Relaxed surfaces of TlK3Zn7Sn6Sb10 (R3c)

Miller indices refer to the conventional cell with roughly a = 16.7 Å, c = 20.6 Å. A slab's termination, or an adsorbate's site, needn't be the most stable one. Unless it was free, the lattice is the bulk crystal's, which may come from another functional.

A (0001) slab (12 K, 40 Sb, 24 Sn, 4 Tl and 28 Zn atoms), relaxed in r2SCAN with the first 48 atoms held:
108
Lattice="16.6714 0 0 -8.3357 14.4379 0 0 0 29.9784" pbc="T T F"
Sn 9.461 2.381 12.229
Sn 5.667 5.054 12.229
Sn 9.879 7.003 12.229
Sb -0.924 3.583 12.944
Sb 5.695 11.846 12.944
Sb -4.771 13.447 12.944
Sn 3.263 1.874 13.043
Sn 13.417 1.889 13.043
Sn 8.327 10.675 13.043
K 1.998 6.101 13.436
K -4.051 9.657 13.436
K 2.053 13.118 13.436
Zn -2.053 6.002 13.463
Zn 4.164 9.659 13.463
Zn -2.112 13.215 13.463
Sb 7.314 1.237 13.787
Sb 11.943 5.716 13.787
Sb 5.75 7.485 13.787
Zn 5.445 3.079 13.931
Zn 11.282 3.176 13.931
Zn 8.28 8.183 13.931
Sb 0 9.625 14.615
Sb 0.977 2.378 14.707
Sb -6.765 12.402 14.707
Sb 5.788 14.095 14.707
Tl 8.336 4.813 14.822
Zn 0 0 15.363
Sn -1.125 7.194 15.647
Sn 2.668 9.866 15.647
Sn -1.543 11.816 15.647
Sb 10.977 2.221 16.362
Sb 4.771 3.821 16.362
Sb 9.26 8.395 16.362
Sn 8.345 1.05 16.461
Sn 5.073 6.686 16.461
Sn 11.59 6.702 16.461
K 4.051 0.032 16.853
Zn 12.507 0.034 16.88
K 14.618 3.493 16.853
Zn 2.112 3.59 16.88
Zn 10.388 10.814 16.88
K 6.338 10.913 16.853
Sb 1.021 6.05 17.205
Sb -3.607 10.528 17.205
Sb 2.586 12.297 17.205
Zn 2.891 7.892 17.349
Zn -2.947 7.988 17.349
Zn 0.056 12.996 17.349
Sb 0 0 7.791
Sn 2.782 0.382 8.532
Sn 14.95 2.218 8.532
Sn 7.276 11.838 8.532
Sb 2.611 7.225 9.362
Sb -3.385 8.564 9.362
Sb 0.774 13.087 9.362
Sn 0.262 5.777 9.95
Sn -3.464 11.323 9.95
Sn 3.202 11.776 9.95
K 6.155 1.042 10.226
K 12.692 4.809 10.226
K 6.161 8.587 10.226
Sb 13.065 0.887 10.381
Sb 2.571 2.68 10.381
Zn -0.052 3.128 10.433
Sb 9.371 10.871 10.381
Zn 5.653 12.829 10.433
Zn -5.601 12.919 10.433
Zn 10.402 0.675 10.45
Zn 3.72 5.092 10.45
Zn 10.886 8.67 10.45
Tl 0 0 10.98
Sb 8.336 4.813 10.999
Sb -1.512 7.579 11.327
Sb 2.528 9.339 11.327
Sb -1.016 11.958 11.327
Zn 0 9.625 11.96
Sb 0 0 18.007
Sb 6.728 2.758 18.155
Sb 10.919 4.447 18.155
Sb 7.36 7.232 18.155
Tl 0 9.625 18.162
Zn 8.336 4.813 18.344
Sn 14.028 0.338 19.052
Sn 1.615 2.12 19.052
Sn 9.364 11.98 19.052
Sb -2.58 7.073 19.774
Sb 3.5 8.666 19.774
Sb -0.92 13.136 19.774
K 10.55 0.825 19.93
Zn 5.86 0.862 19.888
Zn 12.995 4.644 19.888
K 3.775 4.888 19.93
K 10.682 8.724 19.93
Zn 6.152 8.932 19.888
Sn 0.065 5.968 19.961
Sn -3.2 11.397 19.961
Sn 3.135 11.51 19.961
Zn -0.275 3.378 20.357
Zn 5.548 12.511 20.357
Zn -5.273 12.987 20.357
Sb 3.509 1.046 20.918
Sb 14.011 2.516 20.918
Sb 7.487 10.876 20.918
Tl 0 0 21.402
Zn 0 9.625 21.607
Sb 1.701 7.579 21.676
Sb -2.622 9.176 21.676
Sb 0.922 12.121 21.676

A (0001) slab (12 K, 40 Sb, 24 Sn, 4 Tl and 28 Zn atoms), relaxed in r2SCAN with the first 48 atoms held:
108
Lattice="16.6714 0 0 -8.3357 14.4379 0 0 0 29.9784" pbc="T T F"
Sn 9.461 2.381 12.229
Sn 5.667 5.054 12.229
Sn 9.879 7.003 12.229
Sb -0.924 3.583 12.944
Sb 5.695 11.846 12.944
Sb -4.771 13.447 12.944
Sn 3.263 1.874 13.043
Sn 13.417 1.889 13.043
Sn 8.327 10.675 13.043
K 1.998 6.101 13.436
K -4.051 9.657 13.436
K 2.053 13.118 13.436
Zn -2.053 6.002 13.463
Zn 4.164 9.659 13.463
Zn -2.112 13.215 13.463
Sb 7.314 1.237 13.787
Sb 11.943 5.716 13.787
Sb 5.75 7.485 13.787
Zn 5.445 3.079 13.931
Zn 11.282 3.176 13.931
Zn 8.28 8.183 13.931
Sb 0 9.625 14.615
Sb 0.977 2.378 14.707
Sb -6.765 12.402 14.707
Sb 5.788 14.095 14.707
Tl 8.336 4.813 14.822
Zn 0 0 15.363
Sn -1.125 7.194 15.647
Sn 2.668 9.866 15.647
Sn -1.543 11.816 15.647
Sb 10.977 2.221 16.362
Sb 4.771 3.821 16.362
Sb 9.26 8.395 16.362
Sn 8.345 1.05 16.461
Sn 5.073 6.686 16.461
Sn 11.59 6.702 16.461
K 4.051 0.032 16.853
Zn 12.507 0.034 16.88
K 14.618 3.493 16.853
Zn 2.112 3.59 16.88
Zn 10.388 10.814 16.88
K 6.338 10.913 16.853
Sb 1.021 6.05 17.205
Sb -3.607 10.528 17.205
Sb 2.586 12.297 17.205
Zn 2.891 7.892 17.349
Zn -2.947 7.988 17.349
Zn 0.056 12.996 17.349
Sb 0 0 7.832
Sn 2.786 0.379 8.543
Sn 14.95 2.223 8.543
Sn 7.271 11.836 8.543
Sb 2.611 7.218 9.379
Sb -3.39 8.568 9.379
Sb 0.779 13.09 9.379
Sn 0.236 5.792 9.875
Sn -3.438 11.338 9.875
Sn 3.202 11.746 9.875
K 6.161 1.056 10.23
K 12.676 4.807 10.23
K 6.17 8.574 10.23
Sb 13.066 0.89 10.381
Sb 2.573 2.678 10.381
Zn -0.046 3.135 10.439
Sb 9.368 10.87 10.381
Zn 5.644 12.831 10.439
Zn -5.598 12.91 10.439
Zn 10.406 0.681 10.451
Zn 3.723 5.086 10.451
Zn 10.879 8.671 10.451
Tl 0 0 11.025
Sb 8.336 4.813 10.998
Sb -1.499 7.568 11.323
Sb 2.531 9.355 11.323
Sb -1.032 11.952 11.323
Zn 0 9.625 11.956
Sb 0 0 18.008
Sb 6.729 2.759 18.154
Sb 10.918 4.448 18.154
Sb 7.36 7.231 18.154
Tl 0 9.625 18.161
Zn 8.336 4.813 18.347
Sn 14.028 0.338 19.053
Sn 1.615 2.12 19.053
Sn 9.364 11.98 19.053
Sb -2.581 7.074 19.774
Sb 3.5 8.666 19.774
Sb -0.919 13.136 19.774
K 10.55 0.825 19.93
Zn 5.861 0.862 19.886
Zn 12.995 4.644 19.886
K 3.776 4.889 19.93
K 10.682 8.724 19.93
Zn 6.152 8.932 19.886
Sn 0.065 5.969 19.96
Sn -3.199 11.397 19.96
Sn 3.134 11.51 19.96
Zn -0.274 3.379 20.359
Zn 5.546 12.511 20.359
Zn -5.272 12.986 20.359
Sb 3.51 1.045 20.918
Sb 14.011 2.517 20.918
Sb 7.486 10.876 20.918
Tl 0 0 21.399
Zn 0 9.625 21.61
Sb 1.701 7.579 21.676
Sb -2.622 9.175 21.676
Sb 0.922 12.121 21.676

A (01-12) slab (12 K, 40 Sb, 24 Sn, 4 Tl and 28 Zn atoms), relaxed in r2SCAN with the first 62 atoms held:
108
Lattice="11.8054 0 0 0 16.6714 0 0 0 32.3001" pbc="T T F"
Zn 1.941 2.947 11.937
Zn 7.844 5.389 11.937
Sn 9.408 3.254 11.957
Sn 3.505 5.082 11.957
Zn 7.923 11.227 11.993
Sn 3.518 11.599 11.967
Sn 9.42 13.408 11.967
Zn 2.02 13.781 11.993
Sb 9.508 9.357 12.941
Sb 3.605 15.65 12.941
Sb 2.143 9.313 13.031
Sb 8.046 15.694 13.031
Sb 5.911 11.901 13.545
Sb 0.008 13.107 13.545
K 5.894 2.053 14.136
K 11.797 6.282 14.136
Zn 11.702 10.447 14.102
Zn 5.799 14.56 14.102
Sb 1.313 2.641 14.471
Sb 7.215 5.695 14.471
Sb 10.264 2.548 14.606
Sb 4.361 5.788 14.606
Zn 9.604 0 14.943
Zn 3.702 8.336 14.943
Sn 2.21 0.009 15.23
Sn 8.113 8.327 15.23
Sb 5.741 9.906 15.587
Sb 11.644 15.101 15.587
K 2.813 12.387 16.14
K 8.716 12.62 16.14
Zn 2.795 4.171 16.161
Zn 8.698 4.164 16.161
Sn 11.578 9.879 16.693
Sn 5.676 15.128 16.693
Sb 8.059 0 17.12
Sb 2.156 8.336 17.12
Zn 3.728 0.056 17.397
Zn 9.631 8.28 17.397
Sb 4.381 2.586 17.684
Sb 10.283 5.75 17.684
Sn 7.265 2.668 17.821
Sn 1.362 5.667 17.821
K 11.615 1.998 18.199
K 5.713 6.338 18.199
Zn 5.778 10.388 18.278
Zn 11.68 14.619 18.278
Sb 11.726 11.943 18.708
Sb 5.823 13.065 18.708
Sb 8.05 9.26 19.256
Sb 2.147 15.748 19.256
Sn 3.541 9.461 19.369
Sn 9.444 15.546 19.369
Tl 5.96 0 20.075
Tl 0.057 8.336 20.075
Sn 3.484 3.263 20.326
Sn 9.387 5.073 20.326
Zn 1.908 11.282 20.297
Sn 9.374 11.59 20.317
Sn 3.471 13.417 20.317
Zn 7.81 13.725 20.297
Zn 7.889 2.891 20.352
Zn 1.986 5.445 20.352
Sn 5.948 6.593 8.002
Sn 11.679 1.671 8.079
K 8.997 4.613 8.209
Sb 2.295 0.075 8.517
Sb 8.293 8.364 8.615
Zn 2.712 12.456 8.639
Zn 4.213 8.187 9.163
Sb 10.177 13.914 9.231
Sn 7.471 11.13 9.301
Zn 10.076 16.57 9.25
Sb 4.551 10.827 9.386
Sn 1.175 14.288 9.553
K 11.335 10.421 9.938
K 5.891 14.531 10.114
Sb 11.765 3.565 10.327
Sb 5.863 4.793 10.338
Zn 5.83 2.148 10.459
Zn 11.782 6.221 10.496
Sb 8.133 0.89 10.874
Sn 3.496 1.077 10.947
Sb 2.271 7.453 10.869
Sn 9.44 7.237 11.017
Tl 6.346 8.51 11.425
Tl 0.262 0.268 11.522
Sb 2.152 0.941 21.419
Sb 9.365 0.97 21.38
Sb 3.449 7.391 21.386
Sb 8.009 7.365 21.397
Zn 11.626 2.154 21.904
Sb 5.885 3.508 21.917
Sb 11.782 4.825 21.917
Zn 5.698 6.178 21.915
K 5.675 10.68 21.934
K 0.067 14.353 21.936
Sb 7.077 14.388 22.765
Sb 10.343 10.679 22.878
Sb 1.333 11.095 22.936
Zn 9.937 8.07 23.045
Zn 4.104 16.583 22.964
Sb 4.284 13.95 23.082
Zn 8.661 12.523 23.492
K 3.004 4.549 23.942
Sn 2.234 8.435 23.885
Sn 8.171 0.199 23.983
Sb 5.639 1.704 24.094
Sb 11.706 6.584 24.165

A (02-21) slab (12 K, 40 Sb, 24 Sn, 4 Tl and 28 Zn atoms), relaxed in r2SCAN with the first 49 atoms held:
108
Lattice="16.6714 0 0 -8.3357 14.493 0 0 0 29.9374" pbc="T T F"
Zn 11.282 3.207 12.503
Zn 5.445 3.175 12.594
Zn 8.336 8.325 12.569
Sn 9.461 1.337 12.687
Sb 4.771 5.714 12.701
Sb 10.884 7.592 12.674
K 4.284 9.741 13.034
Zn -4.171 9.767 13.041
K -1.998 13.382 12.984
Zn 2.112 6.126 13.092
Zn 2.053 13.375 13.086
K -2.053 6.068 13.174
Sn 3.263 1.937 13.436
Sn 13.417 1.942 13.422
Sb 0.977 3.674 13.513
Sb 8.336 10.843 13.456
Sb 4.729 13.585 13.464
Sn -5.667 11.896 13.571
Sb 10.977 5.182 14.211
Sb 7.314 2.427 14.283
Sb 6.765 7.03 14.271
Zn -0.056 9.719 14.589
Tl 8.336 14.262 14.659
Sn 1.543 7.722 15.137
Sb -2.586 9.351 15.2
Sb 0.924 12.082 15.196
Sn 8.345 4.887 15.348
Zn 5.389 12.878 15.908
Zn 0 3.503 15.974
Zn -5.445 12.846 15.999
Sb 3.565 0.892 16.106
Sb 14.123 2.77 16.079
Sn 7.21 11.009 16.092
K 4.051 4.919 16.439
Zn 12.507 4.946 16.446
K 10.334 8.56 16.389
Zn 6.224 1.304 16.497
Zn 6.283 8.553 16.491
K 10.389 1.247 16.579
Sn -3.263 11.608 16.841
Sn 3.254 11.613 16.826
Sb 0 6.021 16.861
Sb 3.607 8.764 16.869
Sb -0.977 13.345 16.918
Sn -2.668 7.074 16.976
Sb 14.031 0.361 17.615
Sb 1.571 2.208 17.676
Sb 9.357 12.098 17.688
Tl 0 9.44 18.064
Sn 10.069 2.805 8.113
Zn 8.334 4.858 8.205
Sb 5.689 4.389 8.254
Sb 9.186 7.416 8.269
Sn -0.735 6.249 8.779
Sb 3.389 10.655 9.026
Sb -2.608 12.205 9.071
Zn -2.737 7.725 9.529
K 2.182 4.034 9.64
Zn 3.053 8.18 9.722
Zn -0.287 13.148 9.712
K 11.983 0.084 9.796
Sn 5.132 6.596 9.943
Sn 11.467 6.793 9.914
K -6.086 10.594 9.876
Sb 8.415 1.25 9.977
Zn -2.082 4.391 10.023
Zn -3.716 14.365 10.035
Sn 5.716 2.271 10.145
Sb 11.922 3.946 10.063
Sb 7.317 8.429 10.142
Zn 5.769 10.635 10.068
Sb 0.954 7.236 10.94
Sb -2.602 10.009 10.885
Sb 1.602 11.782 10.951
Tl 8.566 4.507 11.196
Zn -0.014 0.071 11.525
Sn 6.733 12.49 11.688
Sb -0.947 2.527 11.752
Sb -5.761 14.157 11.792
Sn -0.003 9.679 11.98
Zn 8.418 4.824 17.958
Sb 7.438 7.189 18.533
Sn 6.938 2.769 18.605
Sb 10.928 4.464 18.579
Sn -0.019 0.065 19.047
Zn 2.877 8.281 19.4
Zn 10.484 10.498 19.429
Zn -0.019 13.357 19.431
Zn 12.135 0.444 19.506
K -2.2 3.946 19.529
Zn 2.373 3.974 19.474
Sn 1.129 6.284 19.542
Zn -2.73 8.031 19.481
Sb -3.518 10.572 19.529
K 6.089 10.606 19.509
Sb 2.538 12.524 19.457
K 4.522 0.189 19.611
Sn 11.606 6.816 20.036
Sn 5.024 6.725 20.065
Sb 4.855 3.963 20.226
Sb 9.286 8.376 20.381
Sb 8.274 1.266 20.655
Sn 10.979 2.423 20.76
Sb -1.697 12.048 21.149
Tl 8.372 4.523 21.177
Sb 2.776 10.274 21.167
Sb -0.97 7.2 21.252
Sn 0.005 9.838 21.339

A (10-10) slab (18 K, 60 Sb, 36 Sn, 6 Tl and 42 Zn atoms), relaxed in r2SCAN with the first 58 atoms held:
162
Lattice="16.6714 0 0 0 20.506 0 0 0 29.349" pbc="T T F"
Sb 4.771 4.683 11.944
Sb 11.901 14.936 11.944
Sb 10.884 6.446 12.593
Sb 5.788 16.699 12.593
Tl 8.336 3.143 12.935
Zn 8.336 7.102 12.935
Sb 8.336 9.772 12.935
Tl 8.336 13.396 12.935
Zn 8.336 17.355 12.935
Sb 8.336 20.025 12.935
K 4.284 8.592 12.967
Zn 12.5 8.62 12.969
K 12.387 18.845 12.967
Zn 4.171 18.873 12.969
Sn 5.667 0.55 13.176
Sn 11.004 10.803 13.176
Sb 11.943 2.108 13.838
Sb 4.729 12.361 13.838
Sn 16.662 8.2 13.985
Sn 0.009 18.453 13.985
Zn 14.619 1.784 14.124
Zn 2.053 12.037 14.124
K 1.998 1.757 14.223
Sb 1.021 5.526 14.172
K 14.673 12.01 14.223
Sb 15.65 15.779 14.172
Sn 5.073 4.782 14.809
Sn 11.59 4.782 14.824
Sn 5.082 15.035 14.824
Sn 11.599 15.035 14.809
Sn 9.879 0.55 15.125
Sn 6.793 10.803 15.125
Sb 14.031 8.101 15.156
Sb 2.641 18.354 15.156
Sn 15.546 3.968 15.316
Sb 7.358 6.446 15.313
Sn 1.125 14.221 15.316
Sb 9.313 16.699 15.313
Sb 5.75 2.108 15.607
Sb 10.921 12.361 15.607
Sb 1.571 9.864 15.712
Sb 15.101 20.117 15.712
Zn 2.891 5.671 16.014
Zn 13.781 15.924 16.014
Zn 13.725 5.671 16.111
Zn 2.947 15.924 16.111
Zn 8.28 2.253 16.305
Zn 8.391 12.506 16.305
K 10.389 8.592 16.428
K 6.282 18.845 16.428
Sb 9.26 4.683 16.518
Zn 6.224 8.62 16.525
Sb 7.412 14.936 16.518
Zn 10.447 18.873 16.525
Sb 3.565 8.101 16.756
Sb 13.107 18.354 16.756
Sb 14.123 9.864 17.405
Sb 2.548 20.117 17.405
Sb 14.056 2.844 7.552
Sb 2.615 13.097 7.552
Sb 0.095 6.537 8.016
Sb 16.576 16.79 8.016
Sn 14.079 7.313 8.42
Sn 2.592 17.566 8.42
K 3.918 5.304 8.467
Tl 0.296 10.137 8.485
K 12.753 15.557 8.467
Tl 16.376 20.39 8.485
Zn 16.081 4.068 8.559
Zn 0.59 14.321 8.559
Zn 12.937 4.887 8.701
Zn 3.735 15.14 8.701
Sb 3.553 8.913 8.847
Sb 13.118 19.166 8.847
Sn 8.374 4.825 8.855
Sn 8.297 15.078 8.855
Sb 7.354 2.097 9.193
Sb 9.317 12.35 9.193
K 10.46 8.796 9.692
K 6.212 19.049 9.692
Zn 5.948 8.617 9.809
Zn 10.723 18.87 9.809
Sn 13.347 1.36 9.861
Sn 3.325 11.613 9.861
Sn 3.281 1.395 9.998
Sn 13.391 11.648 9.998
Sn 1.551 7.421 10.301
Sn 15.12 17.674 10.301
Sb 10.904 4.667 10.397
Sb 5.768 14.92 10.397
Sn 9.417 0.582 10.461
Sb 0.967 3.016 10.54
Sn 7.255 10.835 10.461
Sb 15.704 13.269 10.54
Sb 14.149 8.993 10.811
Sb 2.522 19.246 10.811
Sb 6.834 6.355 10.872
Sb 9.837 16.608 10.872
Zn 5.632 2.308 11.148
Zn 11.039 12.561 11.148
Zn 11.274 2.223 11.306
Zn 5.397 12.476 11.306
Zn 16.667 9.137 11.532
Zn 0.004 19.39 11.532
Sb 15.657 1.306 11.683
Zn 2.099 5.228 11.714
Sb 1.014 11.559 11.683
Zn 14.573 15.481 11.714
K 14.614 5.248 11.891
K 2.058 15.501 11.891
Tl 0.144 6.563 17.604
Tl 16.528 16.816 17.604
Zn 16.663 0.279 17.743
K 12.348 1.996 17.708
Zn 0.009 10.532 17.743
K 4.324 12.249 17.708
Zn 4.234 1.738 17.824
Sb 16.597 2.972 17.794
Zn 12.438 11.991 17.824
Sb 0.074 13.225 17.794
Sn 2.642 3.937 17.979
Sn 14.029 14.19 17.979
Sb 13.103 5.615 18.672
Sb 3.568 15.868 18.672
Sn 8.241 1.366 18.847
Sn 8.43 11.619 18.847
Sb 7.516 8.881 18.878
Sb 9.156 19.134 18.878
Zn 10.445 5.12 18.977
Zn 6.226 15.373 18.977
K 6.443 5.167 19.458
K 10.228 15.42 19.458
Sn 3.267 8.027 19.625
Sn 13.405 18.28 19.625
Sn 13.617 8.24 19.727
Sn 3.054 18.493 19.727
Sn 15.131 4.072 20.024
Sn 9.642 7.436 20.035
Sn 1.541 14.325 20.024
Sn 7.03 17.689 20.035
Sb 5.69 1.695 20.053
Sb 1.067 9.823 20.064
Sb 10.982 11.948 20.053
Sb 15.605 20.076 20.064
Zn 5.38 9.43 20.317
Zn 11.313 9.436 20.275
Zn 5.358 19.689 20.275
Zn 11.291 19.683 20.317
Sb 9.847 3.029 20.505
Sb 2.687 5.376 20.471
Sb 6.824 13.282 20.505
Sb 13.984 15.629 20.471
Zn 14.187 1.753 20.778
Zn 0.145 5.985 20.758
Zn 2.485 12.006 20.778
Zn 16.526 16.238 20.758
K 2.125 1.608 20.873
K 14.547 11.861 20.873
Sb 11.773 1.324 21.606
Sb 15.869 8.306 21.551
Sb 4.898 11.577 21.606
Sb 0.802 18.559 21.551

A (12-32) slab (18 K, 60 Sb, 36 Sn, 6 Tl and 42 Zn atoms), relaxed in r2SCAN with the first 58 atoms held:
162
Lattice="16.7192 0 0 0.0477 20.428 0 0 0 29.4307" pbc="T T F"
Sn 5.876 3.785 11.981
Sb 10.91 14.058 12.016
Sb 12.008 5.567 12.597
Sn 4.778 15.839 12.631
K 2.197 5.088 12.756
Zn 14.699 5.146 12.837
Sn 15.822 19.243 12.822
Sb 1.011 8.923 12.851
Zn 2.187 15.309 12.868
K 14.644 15.442 12.859
Zn 16.709 1.244 13.1
Zn 0.069 11.367 13.068
Zn 5.491 18.267 13.295
Zn 5.467 7.962 13.359
Zn 11.372 8.029 13.356
Zn 11.396 18.243 13.356
Sb 9.965 3.846 13.618
Sn 14.26 11.552 13.714
Sb 6.793 14.064 13.697
Sb 2.527 1.352 13.781
Sb 1.035 17.469 14.032
Sn 15.799 7.193 14.123
Sb 7.332 9.671 14.076
Sb 9.491 19.946 14.07
Sb 15.129 2.935 14.345
Sb 5.751 5.52 14.287
Sb 1.629 13.076 14.315
Sb 11.057 15.783 14.292
Sn 3.306 8.883 14.578
Sb 13.555 8.917 14.611
Sn 3.329 19.111 14.567
Sb 13.579 19.131 14.611
Sb 7.355 18.377 15.144
Zn 10.523 1.739 15.244
Sb 9.467 8.136 15.199
K 10.58 11.85 15.2
Zn 6.363 11.908 15.282
K 6.26 1.687 15.367
Sn 8.397 5.479 15.402
Sn 8.411 15.708 15.407
Sb 3.672 11.541 15.599
Sn 13.114 1.34 15.665
Sb 14.134 13.151 16.116
Sb 2.673 2.925 16.164
Tl 16.519 10.123 16.313
Tl 16.543 20.337 16.313
K 12.572 5.233 16.419
Sn 0.061 14.216 16.448
Zn 0.093 16.862 16.409
Sn 0.028 4.002 16.463
Zn 4.234 5.145 16.502
Zn 16.733 6.648 16.506
Zn 12.617 15.365 16.498
K 4.237 15.257 16.554
Sb 2.55 7.255 16.834
Sn 14.284 17.41 16.798
Sn 13.138 9.036 17.449
Sb 3.696 19.192 17.414
Sn 7.54 5.416 7.664
Sb 3.567 12.241 7.795
Sb 9.318 15.606 7.825
Sn 13.262 2.125 7.88
K 6.154 1.982 8.513
K 10.632 12.087 8.467
Zn 10.788 1.637 8.554
Zn 8.583 7.668 8.609
Zn 6.056 11.929 8.555
Zn 8.206 17.868 8.573
Sn 5.648 18.55 8.764
Zn 13.913 4.398 8.939
Sb 11.138 8.328 8.936
Sb 1.167 6.304 9.098
Sb 1.763 10.641 9.128
Zn 3.083 14.441 9.052
Sb 15.756 16.489 9.055
Sb 14.963 0.445 9.168
Sb 9.456 3.862 9.224
Zn 2.981 4.444 9.227
Zn 13.91 14.665 9.192
Sn 7.408 14.08 9.276
Sb 2.701 1.882 9.379
Sb 6.857 9.583 9.445
Sb 14.138 12.104 9.393
Sb 9.961 19.745 9.468
K 1.943 18.768 9.604
Sb 5.39 5.484 9.668
Sn 11.703 5.614 9.727
Sn 11.506 15.683 9.678
Sb 5.185 15.869 9.768
K 14.841 8.528 10.039
Sb 15.949 4.793 10.479
Zn 2.141 8.332 10.486
Sb 0.971 14.994 10.489
Zn 14.761 18.507 10.48
Sn 0.156 2.058 10.555
Sn 16.69 12.33 10.585
Sn 4.823 8.077 10.766
Sb 12.016 18.286 10.769
Sb 5.788 19.958 11.316
Sb 11.019 9.748 11.396
Tl 8.179 6.38 11.472
Sn 8.403 0.541 11.598
Zn 4.127 1.762 11.633
Zn 8.439 3.19 11.571
Sn 8.337 10.774 11.595
Zn 12.67 11.991 11.621
Tl 8.003 16.962 11.621
Zn 8.354 13.441 11.667
K 4.254 11.843 11.814
K 12.527 1.516 11.919
K 6.261 8.351 17.428
K 10.537 18.576 17.451
Zn 6.347 18.683 17.617
Sb 9.447 2.003 17.725
Zn 10.53 8.433 17.67
Sn 7.394 12.4 17.673
Zn 8.423 4.417 17.821
Zn 8.402 14.812 17.897
Zn 13.848 1.192 18.179
Zn 3.009 11.436 18.161
Zn 14.042 11.453 18.199
Zn 3.058 1.254 18.274
Sn 5.879 4.5 18.529
Sb 1.629 17.535 18.47
Sb 15.245 7.381 18.56
Sb 10.925 14.869 18.585
Sb 9.392 10.639 18.769
Sn 7.352 0.347 18.856
Sb 15.724 2.879 18.901
Sb 1.138 13.149 18.875
Sb 9.967 6.179 19.051
Sb 2.725 8.981 19.101
Sb 6.8 16.502 19.086
Sb 14.251 19.166 19.073
Sb 5.16 12.378 19.522
Sn 11.751 2.068 19.576
Zn 14.319 5.107 19.565
Sn 11.661 12.23 19.559
K 14.525 15.151 19.744
Zn 2.579 15.331 19.673
Sb 5.196 2.026 19.835
K 2.339 4.913 19.833
Sb 1.117 1.418 20.13
Sb 15.804 11.668 20.156
Sn 0.124 8.923 20.549
Sn 0.118 19.126 20.514
Sb 11.93 4.78 20.612
Zn 4.906 8.765 20.743
Zn 12.153 18.959 20.7
Tl 8.211 3.407 20.82
Sb 5.861 6.296 20.781
Zn 7.737 10.16 20.822
Sn 4.964 14.976 20.803
Zn 9.125 20.381 20.848
K 12.315 8.422 20.865
Sb 10.926 16.612 20.862
K 4.455 18.879 20.861
Tl 7.982 13.476 21.039
Sn 8.372 7.435 21.143
Sn 8.355 17.739 21.143
Sb 11.243 0.637 21.987
Sn 5.583 10.982 22.036
